Relaxed structures from a DFT study of F on O's site in amorphous In-Ga-Zn oxide (In:Ga:Zn = 1:1:4)

They can include metastable forms and reference structures, such as a clean host or a free molecule. Learned potentials proposed many of the starting structures, and made any amorphous part.

A periodic cell (FGa12In12O83Zn48, charge +1), relaxed in r2SCAN:
156
Lattice="12.4251 0 0 0 12.4251 0 0 0 12.4251" pbc="T T T"
Zn 5.768 1.591 0.332
Zn 3.972 4.423 0.275
Zn 5.867 9.394 0.35
O 4.077 0.584 0.419
O 9.636 10.103 0.354
Zn 10.708 3.327 0.544
O 2.214 3.484 0.547
O 2.26 10.821 0.571
Ga 1.095 12.309 0.833
O 5.594 3.528 0.856
Zn 7.528 3.991 0.887
Ga 10.595 8.557 0.883
O 4.251 8.483 1.038
O 11.176 5.172 1.062
O 3.02 5.974 1.175
O 11.7 11.991 1.168
In 0.935 5.356 1.272
Zn 7.601 6.969 1.307
O 12.337 8.742 1.3
O 8.997 0.355 1.435
O 9.505 7.377 1.749
Zn 8.404 10.86 1.685
O 6.768 9.98 1.925
Zn 3.305 9.98 2.115
O 1.482 0.938 2.226
O 10.853 2.455 2.2
Ga 2.173 2.641 2.178
Ga 10.637 0.651 2.266
O 6.205 1.282 2.331
Zn 4.4 0.55 2.413
O 8.157 4.525 2.633
In 4.101 7.046 2.623
Zn 5.554 3.138 2.838
Zn 10.757 6.107 2.751
O 6.297 6.87 2.764
Zn 7.78 0.604 3.141
O 3.735 2.372 3.061
O 1.089 3.846 3.067
O 0.357 6.478 3.057
O 2.69 8.596 3.296
Zn 6.627 8.743 3.34
O 3.715 11.474 3.326
Zn 9.454 3.386 3.368
In 0.564 8.584 3.423
O 8.922 11.345 3.518
O 0.645 10.691 3.617
Zn 1.844 12.134 3.9
O 11.132 0.556 4.037
Zn 7.231 5.485 4.044
Zn 12.407 2.431 4.057
O 10.998 8.924 4.17
O 8.257 1.977 4.412
Zn 1.536 5.349 4.42
O 9.838 6.136 4.439
O 3.38 6.264 4.402
O 5.815 4.112 4.48
In 11.277 10.982 4.665
O 10.825 3.333 4.776
O 5.292 8.98 4.754
O 1.505 1.337 4.946
O 8.076 8.698 4.85
Zn 4.831 10.986 4.873
Zn 3.207 2.349 4.983
Ga 9.78 7.857 5.025
Ga 8.225 10.597 5.004
Zn 9.94 1.577 5.283
Zn 6.62 2.444 5.408
In 3.282 8.375 5.378
O 6.666 11.501 5.399
O 4.883 1.621 5.689
Zn 10.936 5.034 5.65
O 2.649 4.097 5.798
O 1.211 8.582 5.832
In 4.541 5.132 5.883
O 0.291 5.777 6.049
O 7.038 6.039 5.98
O 3.243 10.544 6.05
O 9.652 10.773 6.172
In 6.437 8.01 6.336
O 12.417 11.597 6.422
O 4.506 7.149 6.669
Zn 12.387 7.556 6.819
Zn 1.373 10.291 6.767
O 10.289 7.815 6.863
In 0.935 1.004 7.002
O 10.285 1.271 7.085
O 0.274 2.905 7.16
O 7.336 2.981 7.203
Zn 7.946 4.864 7.214
Zn 6.886 11.492 7.282
Zn 4.377 2.082 7.427
O 9.87 4.884 7.357
In 1.41 4.608 7.472
Zn 9.234 9.323 7.585
O 7.257 9.463 7.595
Zn 10.855 11.925 7.586
O 2.871 0.711 7.779
O 4.544 4.164 7.842
Zn 3.766 11.32 7.761
Zn 10.981 3.248 7.891
Zn 8.641 1.809 7.978
Zn 4.021 7.301 8.537
O 3.957 9.311 8.511
O 7.984 0.08 8.619
O 5.491 11.539 8.612
In 10.488 6.383 8.695
Zn 6.144 3.495 8.774
O 2.503 6.066 8.751
O 1.115 10.36 8.798
O 12.236 4.925 8.876
O 12.173 7.691 8.865
O 10.26 10.485 8.861
O 12.307 0.489 8.988
O 5.122 1.92 9.278
O 9.796 2.618 9.359
O 7.383 4.782 9.445
O 5.769 7.531 9.391
F 8.838 7.698 9.385
Zn 11.858 9.483 9.437
In 5.896 9.616 9.482
Zn 3.584 4.6 9.615
Zn 3.245 1.335 9.652
Zn 6.252 0.457 9.789
Zn 2.645 9.616 9.785
Ga 8.961 11.482 9.769
O 2.464 3.056 9.95
Zn 1.188 6.856 9.994
Ga 0.934 11.858 10.076
Zn 11.197 1.561 10.174
O 2.86 11.83 10.242
Zn 8.83 3.909 10.44
O 7.864 10.17 10.4
O 10.241 5.326 10.542
Ga 11.998 4.67 10.671
In 6.514 6.225 10.767
O 9.965 0.055 11.009
O 2.139 8.289 11.087
O 12.275 10.522 11.144
O 4.451 5.622 11.164
Ga 8.666 8.709 11.155
O 4.955 10.289 11.34
O 11.899 2.978 11.393
O 6.896 0.751 11.504
Zn 1.436 2.532 11.477
O 0.913 0.637 11.592
O 0.775 5.726 11.555
O 10.284 7.939 11.55
Ga 3.729 11.529 11.871
O 7.153 8.064 12.007
Zn 8.608 1.162 12.149
Zn 3.467 7.23 12.08
Ga 10.885 11.303 12.118
O 8.901 3.057 12.222
O 7.857 5.618 12.286
Zn 9.839 6.087 12.301
Zn 1.054 9.303 12.331

A periodic cell (FGa12In12O83Zn48, charge +1), relaxed in HSE06:
156
Lattice="12.4251 0 0 0 12.4251 0 0 0 12.4251" pbc="T T T"
Zn 5.759 1.585 0.34
Zn 3.972 4.425 0.277
Zn 5.861 9.372 0.346
O 4.077 0.569 0.415
O 9.655 10.12 0.366
Zn 10.714 3.325 0.561
O 2.205 3.497 0.561
O 2.255 10.824 0.574
Ga 1.099 12.316 0.824
O 5.594 3.53 0.859
Zn 7.532 3.996 0.886
Ga 10.587 8.57 0.866
O 4.239 8.483 1.049
O 11.192 5.17 1.054
O 3.023 5.975 1.186
O 11.705 12.017 1.158
In 0.943 5.36 1.264
Zn 7.601 6.971 1.296
O 12.324 8.753 1.294
O 8.995 0.363 1.434
O 9.511 7.376 1.724
Zn 8.404 10.86 1.678
O 6.778 9.959 1.907
Zn 3.298 9.986 2.128
O 1.492 0.944 2.214
O 10.851 2.448 2.22
Ga 2.161 2.652 2.183
Ga 10.626 0.645 2.267
O 6.187 1.287 2.337
Zn 4.381 0.56 2.409
O 8.136 4.51 2.648
In 4.089 7.054 2.625
Zn 10.783 6.136 2.732
O 6.281 6.877 2.747
Zn 5.541 3.142 2.841
O 0.377 6.498 3.031
Zn 7.765 0.613 3.139
O 3.72 2.384 3.057
O 1.081 3.856 3.068
O 2.685 8.598 3.305
Zn 6.626 8.744 3.336
O 3.715 11.481 3.334
Zn 9.434 3.373 3.387
In 0.564 8.597 3.402
O 8.875 11.363 3.51
O 0.651 10.691 3.629
Zn 1.838 12.151 3.891
O 11.112 0.528 4.033
Zn 12.383 2.444 4.035
Zn 7.197 5.494 4.033
O 11.014 8.937 4.173
O 8.244 1.975 4.421
Zn 1.534 5.365 4.412
O 9.873 6.158 4.419
O 3.38 6.274 4.399
O 5.789 4.129 4.491
In 11.302 10.978 4.684
O 10.815 3.326 4.796
O 8.088 8.709 4.838
O 5.291 8.968 4.751
O 1.487 1.35 4.948
Zn 4.83 10.975 4.879
Zn 3.193 2.364 4.976
Ga 9.788 7.869 5.015
Ga 8.227 10.603 5
Zn 9.932 1.559 5.275
Zn 6.611 2.467 5.422
In 3.286 8.372 5.378
O 6.664 11.475 5.427
Zn 10.923 5.045 5.642
O 4.87 1.649 5.687
O 2.637 4.111 5.809
O 1.229 8.579 5.843
In 4.514 5.131 5.885
O 0.287 5.777 6.043
O 7.083 6.062 5.972
O 3.262 10.525 6.073
O 9.664 10.776 6.154
In 6.446 8.007 6.313
O 0.01 11.609 6.426
O 4.522 7.144 6.653
Zn 12.383 7.561 6.805
O 10.297 7.816 6.846
Zn 1.385 10.288 6.768
In 0.949 1.011 7.003
O 10.276 1.276 7.082
O 0.297 2.899 7.228
O 7.355 2.991 7.206
Zn 7.961 4.875 7.214
Zn 6.895 11.45 7.307
Zn 4.368 2.083 7.427
O 9.889 4.893 7.366
In 1.392 4.626 7.464
Zn 9.244 9.323 7.565
O 7.262 9.429 7.59
Zn 10.873 11.937 7.59
O 2.868 0.705 7.783
O 4.548 4.169 7.835
Zn 3.772 11.31 7.784
Zn 10.965 3.225 7.863
Zn 8.638 1.797 7.994
Zn 4.037 7.293 8.522
O 3.953 9.295 8.533
O 7.989 0.066 8.629
O 5.5 11.508 8.631
O 2.509 6.057 8.735
In 10.515 6.375 8.698
Zn 6.147 3.493 8.755
O 1.117 10.365 8.801
O 10.257 10.489 8.849
O 12.263 4.962 8.897
O 12.167 7.7 8.859
O 12.306 0.485 8.989
O 5.136 1.908 9.258
O 9.801 2.619 9.359
O 5.767 7.525 9.417
F 8.846 7.668 9.375
Zn 11.859 9.494 9.432
O 7.373 4.77 9.467
In 5.883 9.596 9.494
Zn 3.575 4.595 9.609
Zn 3.263 1.326 9.655
Zn 6.26 0.45 9.788
Zn 2.634 9.608 9.792
Ga 8.963 11.466 9.774
O 2.499 3.04 9.988
Zn 1.182 6.837 9.979
Ga 0.935 11.86 10.074
Zn 11.197 1.56 10.178
O 2.857 11.82 10.249
Zn 8.843 3.915 10.446
O 7.868 10.148 10.387
O 10.252 5.331 10.542
Ga 11.998 4.669 10.68
In 6.502 6.203 10.77
O 9.962 0.044 11.006
O 2.127 8.277 11.088
Ga 8.648 8.671 11.119
O 12.275 10.531 11.143
O 4.451 5.618 11.166
O 4.95 10.282 11.345
O 11.901 2.979 11.395
O 6.893 0.766 11.504
Zn 1.436 2.539 11.488
O 10.269 7.951 11.543
O 0.926 0.638 11.587
O 0.779 5.719 11.559
Ga 3.725 11.518 11.873
O 7.145 8.046 11.989
Zn 8.606 1.163 12.145
Zn 3.458 7.227 12.087
Ga 10.891 11.311 12.12
O 8.911 3.058 12.229
O 7.855 5.618 12.281
Zn 9.843 6.091 12.302
Zn 1.048 9.31 12.326

A periodic cell (FGa12In12O83Zn48, charge -1), relaxed in r2SCAN:
156
Lattice="12.4251 0 0 0 12.4251 0 0 0 12.4251" pbc="T T T"
O 7.921 5.92 0.015
Zn 5.549 9.545 0.309
O 9.771 10.169 0.295
Zn 5.726 1.782 0.355
Zn 3.849 4.435 0.374
O 2.176 3.446 0.517
Zn 10.701 3.374 0.524
O 3.991 0.912 0.655
O 2.156 11.047 0.664
Ga 10.704 8.645 0.799
Ga 0.949 0.063 0.88
O 5.63 3.751 0.892
Zn 7.612 4.19 0.885
O 11.051 5.257 0.992
Zn 7.545 7.672 0.987
O 4.013 8.606 1.09
O 11.63 11.997 1.205
In 0.778 5.479 1.335
O 2.939 5.966 1.304
O 8.913 0.366 1.387
O 12.421 8.853 1.377
O 9.422 7.631 1.631
O 6.96 9.614 1.645
Zn 8.464 10.792 1.554
O 10.834 2.424 2.157
Ga 2.169 2.711 2.194
Zn 3.14 10.086 2.192
Ga 10.536 0.626 2.263
O 1.349 1.063 2.316
O 6.184 1.396 2.334
Zn 9.994 5.951 2.483
O 6.216 6.919 2.548
Zn 4.413 0.65 2.6
O 8.373 4.628 2.622
In 4.066 7.129 2.652
Zn 5.458 3.219 2.808
Zn 7.727 0.605 3.076
O 1.083 3.907 3.095
O 0.529 6.543 3.122
O 3.678 2.464 3.176
Zn 6.656 8.729 3.306
Zn 9.486 3.29 3.387
In 0.567 8.6 3.438
O 2.702 8.647 3.396
O 8.687 11.34 3.424
O 3.734 11.524 3.424
Zn 7.065 5.547 3.734
O 0.737 10.721 3.695
Zn 1.864 12.21 3.921
O 11.053 0.464 4.024
Zn 0.029 2.392 3.999
O 11.007 9.011 4.115
O 8.306 1.946 4.37
Zn 1.597 5.44 4.396
O 9.962 6.15 4.376
O 5.862 4.053 4.456
O 3.451 6.241 4.452
O 5.317 8.973 4.663
O 10.888 3.254 4.761
O 8.134 8.703 4.792
In 11.391 10.968 4.773
Ga 9.86 7.865 4.94
O 1.508 1.365 4.99
Ga 8.268 10.603 5.001
Zn 4.822 10.963 5.007
Zn 3.256 2.349 5.178
Zn 9.961 1.521 5.307
Zn 6.641 2.387 5.351
In 3.285 8.352 5.416
Zn 11.169 5.029 5.451
O 6.684 11.363 5.523
O 4.961 1.445 5.566
O 6.965 6.098 5.595
In 4.69 5.19 5.901
O 1.212 8.579 5.882
O 2.928 4.039 6.106
O 0.46 5.731 6.067
In 6.504 8.05 6.209
O 3.351 10.359 6.224
O 9.685 10.733 6.185
O 0.02 11.482 6.561
Zn 8.167 4.862 6.687
O 4.58 7.246 6.696
O 10.375 7.77 6.747
Zn 0.03 7.506 6.876
In 0.909 0.95 7.019
Zn 1.404 10.19 6.952
O 10.374 1.191 7.087
O 7.448 2.956 7.094
O 10.037 4.793 7.104
O 0.329 2.872 7.198
Zn 4.795 0.887 7.329
Zn 6.969 11.261 7.418
In 1.476 4.547 7.585
Zn 9.35 9.216 7.622
O 2.829 0.584 7.686
O 7.338 9.285 7.696
Zn 10.862 11.837 7.739
Zn 11.001 3.197 7.824
Zn 8.684 1.726 7.956
O 5.076 4.755 8.059
Zn 3.614 10.955 8.09
O 5.357 11.684 8.344
Ga 6.818 5.673 8.423
In 10.484 6.297 8.521
O 8.032 0.032 8.564
Zn 6.173 3.174 8.625
Zn 4.053 7.287 8.554
O 2.497 6.144 8.768
O 12.223 4.94 8.862
O 12.141 7.722 8.852
O 1.79 10.438 8.924
O 12.313 0.412 9.001
O 4.406 9.133 8.985
O 10.182 10.416 9.004
O 5.12 1.742 9.121
F 9.131 7.777 9.219
O 9.812 2.614 9.318
O 5.974 7.03 9.315
Zn 3.19 1.583 9.354
Zn 3.666 4.722 9.598
In 6.396 9.082 9.733
O 2.39 3.264 9.793
Zn 6.15 0.097 9.932
Ga 8.859 11.427 9.858
O 7.029 4.47 9.976
Zn 1.15 6.97 10.007
Zn 11.252 9.035 10.029
Ga 1.03 11.823 10.055
Zn 11.226 1.552 10.189
Zn 3.166 9.686 10.314
Zn 8.818 3.845 10.431
O 10.153 5.326 10.429
O 2.822 12.375 10.407
O 7.357 10.703 10.525
Ga 11.951 4.767 10.664
O 9.914 0.118 10.995
O 12.31 10.561 11.076
In 6.259 6.086 11.225
O 2.094 8.322 11.165
O 4.225 5.65 11.282
O 6.779 1.038 11.44
Zn 1.415 2.582 11.371
O 11.869 3.063 11.354
O 10.9 7.911 11.547
O 4.578 10.586 11.461
O 0.681 0.729 11.613
O 0.776 5.746 11.573
O 6.45 8.129 11.716
Zn 9.824 6.365 12.042
Ga 10.934 11.395 12.043
Ga 3.545 11.957 12.034
Zn 8.524 1.203 12.113
Zn 3.254 7.219 12.224
O 8.872 3.112 12.262
Zn 1.039 9.432 12.347

A periodic cell (FGa12In12O83Zn48, charge -1), relaxed in HSE06:
156
Lattice="12.4251 0 0 0 12.4251 0 0 0 12.4251" pbc="T T T"
O 7.912 5.921 0
Zn 5.539 9.525 0.305
O 9.777 10.179 0.293
Zn 5.717 1.77 0.365
Zn 3.857 4.442 0.381
Zn 10.699 3.376 0.529
O 2.183 3.45 0.533
O 3.982 0.899 0.653
O 2.145 11.049 0.672
Ga 10.699 8.652 0.783
Ga 0.945 0.064 0.881
O 5.632 3.741 0.903
Zn 7.611 4.198 0.883
O 11.06 5.253 0.995
Zn 7.535 7.67 0.972
O 4.006 8.605 1.11
O 11.627 12.01 1.196
In 0.78 5.482 1.327
O 2.942 5.968 1.313
O 8.909 0.364 1.394
O 12.405 8.875 1.374
Zn 8.458 10.787 1.548
O 9.42 7.63 1.6
O 6.959 9.6 1.635
O 10.825 2.415 2.162
Ga 2.161 2.716 2.2
Zn 3.134 10.087 2.206
Ga 10.53 0.62 2.26
O 1.344 1.069 2.312
O 6.169 1.384 2.342
Zn 9.977 5.958 2.468
O 6.194 6.92 2.547
Zn 4.394 0.652 2.594
O 8.371 4.631 2.626
In 4.053 7.132 2.658
Zn 5.446 3.202 2.817
Zn 7.718 0.604 3.08
O 1.078 3.917 3.091
O 0.549 6.565 3.09
O 3.662 2.462 3.18
Zn 6.658 8.721 3.3
Zn 9.474 3.278 3.389
In 0.563 8.612 3.415
O 2.694 8.644 3.408
O 8.643 11.328 3.417
O 3.729 11.528 3.431
Zn 7.044 5.549 3.728
O 0.74 10.719 3.709
Zn 1.855 12.222 3.921
O 11.026 0.431 4.017
Zn 0.026 2.411 3.992
O 11.025 9.015 4.128
O 8.298 1.944 4.371
Zn 1.594 5.47 4.377
O 9.983 6.169 4.36
O 5.844 4.063 4.458
O 3.452 6.248 4.454
O 5.321 8.969 4.659
O 10.884 3.249 4.765
O 8.142 8.702 4.788
In 11.405 10.962 4.785
Ga 9.867 7.872 4.939
O 1.495 1.377 4.997
Ga 8.269 10.598 5.001
Zn 4.828 10.952 5.004
Zn 3.254 2.362 5.184
Zn 9.962 1.508 5.293
Zn 6.639 2.407 5.364
Zn 11.156 5.035 5.444
In 3.285 8.359 5.416
O 6.689 11.346 5.537
O 4.961 1.463 5.574
O 6.966 6.106 5.587
In 4.688 5.201 5.904
O 1.233 8.579 5.907
O 2.941 4.048 6.129
O 0.46 5.729 6.052
In 6.506 8.044 6.192
O 3.362 10.353 6.229
O 9.692 10.729 6.171
O 0.031 11.498 6.559
Zn 8.181 4.871 6.7
O 4.583 7.255 6.679
O 10.382 7.767 6.74
Zn 0.028 7.509 6.865
In 0.921 0.958 7.026
Zn 1.415 10.202 6.953
O 10.362 1.196 7.081
O 7.458 2.958 7.099
O 10.059 4.802 7.112
Zn 4.786 0.882 7.329
O 0.348 2.869 7.253
Zn 6.968 11.239 7.43
In 1.469 4.566 7.566
Zn 9.351 9.207 7.615
O 2.825 0.589 7.69
O 7.334 9.262 7.685
Zn 10.872 11.844 7.736
Zn 10.99 3.178 7.799
Zn 8.681 1.719 7.969
O 5.077 4.776 8.058
Zn 3.629 10.937 8.095
O 5.358 11.687 8.341
Ga 6.825 5.685 8.423
In 10.506 6.291 8.528
Zn 4.068 7.277 8.538
O 8.031 0.025 8.573
Zn 6.168 3.197 8.613
O 2.505 6.136 8.761
O 12.141 7.723 8.846
O 12.256 4.972 8.877
O 1.802 10.446 8.93
O 12.314 0.408 9.002
O 4.408 9.124 8.995
O 10.177 10.418 8.995
O 5.139 1.748 9.106
F 9.145 7.758 9.206
O 9.818 2.615 9.317
O 5.979 7.033 9.316
Zn 3.213 1.576 9.36
Zn 3.657 4.721 9.608
In 6.39 9.073 9.726
O 2.423 3.246 9.835
Zn 6.169 0.116 9.915
Ga 8.859 11.416 9.858
O 7.03 4.477 9.977
Zn 1.151 6.954 10
Zn 11.256 9.037 10.019
Ga 1.034 11.829 10.053
Zn 11.226 1.55 10.193
Zn 3.161 9.671 10.319
Zn 8.824 3.852 10.431
O 10.169 5.323 10.428
O 2.814 12.379 10.419
O 7.361 10.677 10.501
Ga 11.959 4.758 10.667
O 9.909 0.108 10.994
O 12.31 10.569 11.072
In 6.262 6.086 11.21
O 2.089 8.311 11.173
O 4.239 5.654 11.291
Zn 1.423 2.581 11.39
O 11.874 3.061 11.357
O 6.774 1.016 11.458
O 10.896 7.92 11.54
O 4.553 10.574 11.476
O 0.683 0.727 11.619
O 0.771 5.741 11.584
O 6.436 8.12 11.703
Zn 9.831 6.364 12.038
Ga 10.938 11.399 12.04
Ga 3.532 11.947 12.038
Zn 8.521 1.201 12.117
Zn 3.257 7.218 12.234
O 8.872 3.11 12.262
Zn 1.031 9.434 12.34

A periodic cell (Ga12In12O84Zn48), relaxed in r2SCAN:
156
Lattice="12.4251 0 0 0 12.4251 0 0 0 12.4251" pbc="T T T"
O 7.931 6.125 0.077
O 9.78 10.166 0.172
Zn 5.708 2.054 0.442
Zn 3.986 4.737 0.378
O 2.306 3.646 0.54
Zn 10.788 3.23 0.645
Ga 10.678 8.642 0.67
O 2.071 11.188 0.66
O 3.934 1.19 0.796
Zn 7.648 4.316 0.931
O 5.671 4.007 1.003
O 11.164 5.134 0.98
Ga 0.725 0.024 1.097
In 0.969 5.493 1.218
O 3.123 6.335 1.197
O 12.415 8.817 1.253
O 7.208 9.41 1.339
O 4.426 9.009 1.434
O 11.548 11.684 1.539
O 8.776 0.218 1.607
Zn 7.732 7.521 1.603
Zn 8.617 10.646 1.669
O 9.693 7.568 1.792
O 10.78 2.089 2.185
Ga 2.305 2.709 2.154
Zn 3.12 10.199 2.228
O 1.26 1.178 2.355
O 6.228 1.835 2.357
Ga 10.399 0.249 2.611
Zn 4.626 0.635 2.589
O 8.615 4.625 2.615
Zn 10.463 5.95 2.659
O 6.343 6.689 2.681
Zn 5.901 9.776 2.728
In 4.27 7.224 2.813
Zn 5.361 3.466 2.942
O 1.089 3.864 3.003
O 0.372 6.482 3.007
Zn 7.487 0.597 3.08
O 6.127 11.636 3.08
In 0.533 8.556 3.231
O 3.695 2.519 3.315
Zn 9.509 3.113 3.33
O 9.536 10.907 3.449
O 3.498 11.685 3.367
O 2.634 8.607 3.464
Zn 7.227 5.363 3.691
Zn 12.419 2.241 3.821
O 0.723 10.591 3.806
Zn 1.784 12.209 3.99
Zn 1.611 5.352 4.206
O 3.492 5.848 4.199
O 11.234 0.405 4.284
O 5.362 8.776 4.293
O 8.352 1.809 4.388
O 10.027 6.052 4.565
O 10.915 3.163 4.739
O 6.052 4.164 4.678
O 8.398 8.664 4.922
Ga 8.536 10.574 4.95
Zn 5.199 11.736 4.871
O 11.636 8.527 5.033
In 11.534 10.835 5.041
O 1.479 1.291 5.123
Zn 3.223 2.245 5.235
Ga 9.949 7.696 5.32
In 3.485 9.038 5.325
Zn 10.003 1.467 5.395
Zn 6.726 2.334 5.375
Zn 11.292 4.842 5.523
O 5.066 1.305 5.577
O 7.131 11.536 5.561
In 4.558 5.219 5.893
In 6.586 8.124 5.894
O 0.602 5.634 5.986
O 3.984 10.835 6.101
Zn 0.475 7.512 6.225
O 3.073 3.833 6.349
O 9.832 10.672 6.313
O 7.292 6.103 6.493
O 4.66 7.348 6.45
Zn 8.452 4.538 6.602
O 1.952 8.581 6.748
O 0.093 11.234 6.92
In 0.905 0.818 7.131
O 10.281 1.133 7.205
O 7.511 2.917 7.151
O 10.207 4.699 7.236
O 9.928 7.645 7.2
Zn 4.838 0.871 7.401
O 0.353 2.778 7.379
Zn 6.965 11.404 7.427
O 7.205 9.391 7.528
In 1.555 4.431 7.696
Zn 9.165 9.34 7.681
O 2.871 0.623 7.793
Zn 10.999 2.991 7.917
Zn 3.394 7.646 7.927
Zn 10.808 11.802 7.92
O 5.143 4.938 8.023
Zn 0.874 9.727 7.985
Zn 3.528 11.055 7.969
Zn 8.636 1.627 8.176
Ga 6.713 5.91 8.243
In 10.81 6.342 8.519
O 5.367 11.648 8.512
Zn 6.203 3.3 8.675
O 2.5 6.191 8.701
O 12.367 8.085 8.84
O 4.147 9.175 8.778
O 7.939 12.407 8.834
O 12.418 5.122 8.96
O 12.203 0.431 9.115
O 5.162 1.835 9.103
O 9.98 10.36 9.165
Zn 3.216 1.767 9.316
O 7.02 7.313 9.313
O 1.933 10.763 9.295
O 9.824 2.576 9.44
In 6.122 9.217 9.391
O 7.279 4.665 9.625
Zn 3.763 4.952 9.568
O 2.45 3.486 9.67
Zn 6.055 0.184 10.076
Zn 1.303 7.06 10.062
Zn 11.221 9.094 10.111
Ga 8.707 11.336 10.161
Ga 0.89 11.989 10.305
Zn 11.153 1.535 10.425
O 10.232 5.373 10.393
Zn 3.309 9.808 10.419
Zn 8.879 3.901 10.459
Ga 12.013 4.79 10.73
O 7.202 10.455 10.698
O 2.359 0.765 10.856
In 6.459 6.366 11.108
O 12.259 10.484 11.098
O 9.74 0.107 11.18
O 4.545 5.599 11.162
Zn 1.636 2.747 11.344
O 5.446 8.243 11.335
O 2.28 8.396 11.251
O 12.064 3.079 11.41
O 4.497 11.026 11.425
O 10.749 7.825 11.451
O 6.708 1.091 11.597
O 0.825 5.848 11.557
O 12.409 0.465 11.854
Ga 3.402 12.279 12.149
Zn 9.895 6.224 12.17
Ga 10.992 11.498 12.157
O 8.901 3.161 12.304
Zn 3.789 7.625 12.257
Zn 1.097 9.48 12.29
Zn 5.946 9.869 12.321
Zn 8.454 1.22 12.364
